Relaxed point defects in SiC (P63mc)

Each is one defect in a periodic cell, named by the atoms that it adds and removes. Nearby atoms may have rearranged, and its site needn't be the most stable one. Unless it was free, the lattice is the bulk crystal's, which may come from another functional.

One interstitial Cu atom (C32CuSi32, charge -1), loosely relaxed in r2SCAN:
65
Lattice="7.6885 2.6634 -5.048 -1.5377 7.9901 -5.048 7.6885 2.6634 5.048" pbc="T T T"
Cu 6.157 10.651 -8.614
C 4.518 9.718 -8.183
C 7.788 9.709 -8.177
Si 6.158 8.773 -7.494
C 4.604 6.224 -5.687
C 7.693 6.207 -5.705
C 3.07 8.87 -5.669
C 9.249 8.866 -5.667
C 10.774 11.541 -5.706
C 6.158 8.859 -5.647
Si 7.686 4.372 -5.079
Si 3.059 7.099 -5.056
Si 6.16 7.068 -5.055
Si 9.219 7.089 -5.058
Si 4.609 9.755 -5.054
Si 7.708 9.755 -5.055
Si 10.772 9.778 -5.057
Si 12.358 12.464 -5.08
C 1.538 4.433 -3.161
C 4.578 4.459 -3.175
C 10.791 4.462 -3.171
C 3.081 7.106 -3.161
C 6.151 7.097 -3.177
C 9.225 7.109 -3.162
C 12.283 7.114 -3.181
C 13.834 9.731 -3.172
C 4.616 9.771 -3.171
C 7.694 9.764 -3.169
C 10.759 9.765 -3.161
C 7.683 4.547 -3.134
Si 6.151 8.865 -2.557
Si 3.063 3.543 -2.537
Si 6.058 3.605 -2.454
Si 1.574 6.193 -2.506
Si 4.615 6.229 -2.537
Si 7.688 6.25 -2.51
Si 10.763 6.231 -2.533
Si 3.086 8.878 -2.534
Si 9.232 8.876 -2.532
Si 12.288 8.871 -2.533
Si 10.733 11.525 -2.51
Si 9.322 3.599 -2.447
C 1.59 0.918 -0.703
C 13.779 6.249 -0.704
C 6.152 8.817 -0.703
C 9.224 8.879 -0.653
C 3.075 3.554 -0.642
C 6.136 3.56 -0.605
C 9.247 3.556 -0.6
C 4.61 6.213 -0.642
C 7.693 6.223 -0.622
C 10.752 6.218 -0.64
Si 3.073 1.776 -0.027
Si 7.696 4.449 -0.006
Si 10.8 4.448 -0.007
Si 4.586 4.454 -0.005
Si 6.148 7.103 -0.027
Si 9.222 7.118 -0.008
Si 12.292 7.108 -0.037
Si 7.636 9.796 -0.03
C 7.685 4.435 1.876
C 10.769 4.443 1.871
Si 6.129 3.564 2.491
Si 9.238 3.559 2.491
Si 7.695 6.206 2.514

One interstitial Cu atom (C32CuSi32, atomic moments summing to 0.4 μB), loosely relaxed in r2SCAN:
65
Lattice="7.6885 2.6634 -5.048 -1.5377 7.9901 -5.048 7.6885 2.6634 5.048" pbc="T T T"
Cu 6.159 10.651 -8.646
C 4.53 9.724 -8.166
C 7.78 9.715 -8.163
Si 6.157 8.77 -7.482
Si 3.047 8.859 -7.541
C 4.615 6.22 -5.665
C 7.694 6.224 -5.685
C 3.073 8.871 -5.653
C 9.245 8.869 -5.653
C 10.76 11.534 -5.685
C 6.156 8.866 -5.631
Si 7.689 4.44 -5.079
Si 12.302 12.43 -5.079
Si 3.076 7.099 -5.036
Si 6.157 7.082 -5.028
Si 9.228 7.097 -5.036
Si 4.608 9.759 -5.033
Si 7.707 9.757 -5.033
Si 10.771 9.77 -5.036
C 1.54 4.433 -3.143
C 4.581 4.459 -3.149
C 7.685 4.535 -3.117
C 10.793 4.461 -3.148
C 3.083 7.106 -3.143
C 6.152 7.1 -3.147
C 9.228 7.108 -3.142
C 12.289 7.112 -3.15
C 13.837 9.732 -3.148
C 4.618 9.771 -3.145
C 7.695 9.764 -3.144
C 10.762 9.764 -3.142
Si 0.008 3.545 -2.521
Si 3.065 3.546 -2.513
Si 1.578 6.193 -2.492
Si 4.614 6.229 -2.513
Si 10.767 6.229 -2.512
Si 7.692 6.252 -2.494
Si 3.087 8.877 -2.521
Si 6.154 8.872 -2.532
Si 9.236 8.874 -2.52
Si 12.292 8.871 -2.511
Si 6.057 3.607 -2.438
Si 9.324 3.603 -2.434
C 1.574 0.906 -0.657
C 13.805 6.236 -0.658
C 6.155 8.84 -0.657
C 3.078 3.554 -0.619
C 6.14 3.559 -0.586
C 9.241 3.555 -0.584
C 4.613 6.214 -0.619
C 7.695 6.223 -0.606
C 10.761 6.213 -0.618
C 9.243 8.87 -0.635
Si 3.078 1.78 0.001
Si 7.693 4.449 0.015
Si 10.786 4.446 0.02
Si 4.595 4.451 0.021
Si 6.15 7.1 0.001
Si 9.231 7.107 0.012
Si 12.296 7.107 -0.005
Si 7.698 9.762 -0.03
C 7.688 4.435 1.902
C 10.768 4.442 1.901
Si 6.137 3.562 2.516
Si 9.235 3.555 2.516

One interstitial Cu atom (C78CuSi78, charge +1), relaxed in r2SCAN:
157
Lattice="10.7639 2.6634 5.048 6.1508 5.3267 -10.0959 -1.5377 7.9901 10.0959" pbc="T T T"
Cu 6.153 5.329 -8.809
Si 7.777 6.269 -7.501
C 10.758 6.214 -5.676
C 4.603 6.221 -5.647
C 7.692 6.221 -5.646
Si 4.601 4.435 -5.037
Si 6.148 7.116 -5.038
Si 9.236 7.111 -5.032
Si 12.285 7.105 -5.049
C 12.289 7.102 -3.152
C 7.688 9.762 -3.156
C 10.756 9.768 -3.152
C 13.808 9.784 -3.155
C 4.609 4.441 -3.148
C 7.686 4.44 -3.148
C 6.148 7.107 -3.149
C 9.224 7.104 -3.146
C 15.312 7.066 -3.13
Si 3.074 3.552 -2.524
Si 6.147 3.552 -2.524
Si 4.611 6.218 -2.522
Si 7.685 6.217 -2.524
Si 10.755 6.213 -2.521
Si 13.802 6.195 -2.514
Si 6.15 8.881 -2.525
Si 9.223 8.879 -2.524
Si 12.281 8.879 -2.522
Si 15.286 8.931 -2.455
C 7.729 11.52 -0.652
C 1.547 0.896 -0.643
C 3.075 3.556 -0.626
C 6.148 3.553 -0.631
C 4.614 6.218 -0.628
C 7.686 6.215 -0.631
C 10.761 6.216 -0.627
C 13.831 6.213 -0.624
C 6.153 8.879 -0.627
C 9.229 8.875 -0.63
C 12.299 8.879 -0.627
C 4.614 11.531 -0.643
C 10.77 11.54 -0.63
C 13.838 11.545 -0.628
Si 6.222 12.39 -0.071
Si 3.084 1.782 -0.006
Si 4.615 4.444 0
Si 7.685 4.441 -0.005
Si 10.762 4.44 -0.007
Si 1.546 4.456 -0.001
Si 3.076 7.103 0
Si 6.153 7.101 0
Si 9.223 7.101 -0.005
Si 12.297 7.104 0.001
Si 4.614 9.756 -0.005
Si 7.697 9.751 -0.001
Si 10.762 9.765 0
Si 13.824 9.776 0.016
Si 9.245 12.43 -0.001
C 3.104 1.795 1.894
C -0.003 1.852 1.918
C 1.541 4.449 1.896
C 4.618 4.446 1.896
C 7.687 4.439 1.89
C 10.765 4.443 1.892
C 3.076 7.1 1.896
C 6.157 7.098 1.896
C 9.225 7.102 1.89
C 12.305 7.107 1.893
C 4.615 9.733 1.894
C 7.695 9.759 1.896
C 10.766 9.763 1.896
C 13.837 9.771 1.903
C 6.217 12.393 1.919
C 9.239 12.428 1.896
C 12.304 12.425 1.892
C 15.377 12.428 1.893
Si 3.085 3.571 2.526
Si 6.152 3.554 2.52
Si 9.223 3.554 2.501
Si 1.539 6.222 2.522
Si 4.618 6.218 2.523
Si 7.691 6.211 2.519
Si 10.764 6.228 2.501
Si 3.066 8.865 2.526
Si 6.163 8.863 2.526
Si 9.231 8.874 2.522
Si 12.303 8.88 2.525
Si 7.726 11.521 2.536
Si 10.772 11.536 2.523
Si 13.841 11.545 2.525
Si 9.244 14.204 2.523
Si 12.294 14.199 2.5
Si 4.614 11.44 2.595
C -0.002 3.561 4.422
C 3.075 3.554 4.421
C 6.147 3.552 4.419
C 9.214 3.559 4.403
C 1.539 6.216 4.419
C 4.615 6.217 4.419
C 7.689 6.218 4.418
C 10.763 6.262 4.396
C 3.074 8.878 4.421
C 6.151 8.879 4.422
C 9.223 8.884 4.418
C 12.303 8.885 4.42
C 7.692 11.54 4.426
C 10.761 11.538 4.419
C 13.838 11.543 4.422
C 12.262 14.183 4.395
C 4.611 11.535 4.45
Si 1.539 4.442 5.047
Si 4.611 4.444 5.048
Si 7.678 4.445 5.041
Si 10.761 4.522 4.975
Si 3.077 7.102 5.045
Si 6.15 7.104 5.048
Si 9.216 7.119 5.047
Si 1.536 9.763 5.047
Si 10.762 9.765 5.047
Si 12.293 12.414 5.048
Si 13.769 15.053 4.976
Si 4.612 9.751 5.064
Si 7.688 9.765 5.052
Si 6.159 12.425 5.06
Si 9.228 12.428 5.051
C 0.005 7.101 6.941
C 3.079 7.104 6.939
C 6.147 7.109 6.944
C 9.221 7.114 6.943
C 1.54 9.768 6.94
C 7.685 9.769 6.946
C 10.762 9.765 6.944
C 9.224 12.429 6.946
C 12.294 12.422 6.945
C 4.61 9.764 6.951
Si 1.551 6.208 7.549
Si 4.614 6.217 7.57
Si 7.68 6.234 7.573
Si 10.762 6.258 7.581
Si 0.004 8.881 7.551
Si 3.073 8.877 7.571
Si 6.149 8.882 7.573
Si 9.222 8.888 7.572
Si 7.686 11.543 7.573
Si 10.757 11.536 7.572
C 3.075 8.877 9.468
C 6.15 8.879 9.468
C 9.225 8.88 9.468
C 7.685 11.543 9.469
C 10.762 11.541 9.469
Si 6.151 7.103 10.093
Si 9.223 7.106 10.095
Si 4.613 9.769 10.09
Si 7.686 9.767 10.089
Si 10.765 9.765 10.089
C 4.616 9.769 11.985
C 7.688 9.764 11.989
Si 9.228 8.875 12.599
